Relaxed structures: Ccce AuSn4(001) on P-3m1 Pr2O3(0001)

1 cell of AuSn4(001) on 3 of Pr2O3(0001), with [110] along [1-100]; the film is strained by +2.9% and −1.3% in the plane and −0.5% along its normal. The learned potential PET-MAD placed the film on the substrate, for up to three pairs of terminations. DFT then relaxed up to 6 Å on each side of the interface, with the rest of the substrate held and the rest of the film rigid, and the same atoms of each slab alone.

The interface (4 Au, 27 O, 18 Pr and 16 Sn atoms), relaxed in r2SCAN+rVV10:
65
Lattice="0 6.7234 0 -5.8227 -3.3617 0 0 0 44.8" pbc="T T F"
O -3.883 2.239 7.225
O -0.001 2.239 7.225
O -1.942 5.6 7.225
Pr -1.943 1.116 7.882
Pr -3.884 4.478 7.882
Pr -0.002 4.478 7.882
O -5.82 -3.355 9.435
O -3.879 0.006 9.435
O -1.938 3.368 9.435
Pr -1.943 -1.122 10.949
Pr -3.884 2.24 10.949
Pr -0.002 2.24 10.949
O -3.88 -2.24 11.632
O -5.821 1.122 11.632
O -1.939 1.121 11.632
O -1.941 -1.121 13.424
O -3.882 2.241 13.424
O 0 2.241 13.424
Pr -3.882 -2.241 14.073
Pr -1.941 1.121 14.073
Pr 0 4.482 14.073
O -3.882 0 15.56
O 0 0 15.56
O -1.941 3.362 15.56
Pr -1.941 -1.121 17.047
Pr -3.882 2.241 17.047
Pr 0 2.241 17.047
O -3.882 -2.241 17.696
O -1.941 1.121 17.696
O 0 4.482 17.696
O -5.777 -1.164 19.472
O -3.894 2.308 19.515
O -1.973 5.579 19.471
Pr -1.949 1.117 20.122
Pr -0.014 4.456 20.108
Pr -3.859 -2.205 20.185
O -3.928 0.31 21.611
O -1.636 3.113 21.651
O -0.336 6.521 21.759
O -3.827 4.508 22.732
Pr -3.977 2.195 23.017
Pr -0.017 2.279 23.144
Pr -1.858 5.602 23.286
O -5.822 1.067 23.933
O -1.997 1.178 24.067
Sn -4.514 3.7 25.988
Sn -2.425 1.552 26.121
Au -3.33 -0.83 27.088
Sn -0.613 5.7 27.77
Sn -0.245 2.686 27.862
Sn -3.597 3.798 29.042
Sn -3.168 0.903 29.312
Au -0.438 0.727 30.029
Sn -5.139 -0.225 31.181
Sn -1.723 4.991 31.184
Sn -2.228 1.455 32.292
Sn -4.636 3.313 32.295
Au -3.433 -0.98 33.355
Sn -0.252 2.637 34.34
Sn -0.793 5.489 34.34
Sn -3.279 0.852 35.641
Sn -3.58 3.923 35.644
Au -0.519 0.701 36.315
Sn -5.227 -0.458 37.504
Sn -1.612 5.215 37.506

The strained slab of Ccce AuSn4(001) alone (4 Au and 16 Sn atoms), relaxed in r2SCAN+rVV10:
20
Lattice="0 6.7234 0 -5.8227 -3.3617 0 0 0 25.6" pbc="T T F"
Sn -2.298 1.223 7.047
Sn -4.433 3.522 7.068
Au -3.375 -0.98 8.257
Sn -0.325 2.512 8.892
Sn -0.606 5.618 8.905
Sn -3.108 0.98 10.207
Sn -3.651 3.804 10.224
Au -0.47 0.715 11.185
Sn -5.087 -0.211 12.244
Sn -1.672 5.005 12.248
Sn -2.177 1.469 13.356
Sn -4.585 3.327 13.358
Au -3.382 -0.966 14.418
Sn -0.201 2.651 15.404
Sn -0.741 5.502 15.403
Sn -3.228 0.866 16.704
Sn -3.529 3.937 16.707
Au -0.467 0.715 17.378
Sn -5.176 -0.444 18.567
Sn -1.561 5.229 18.569
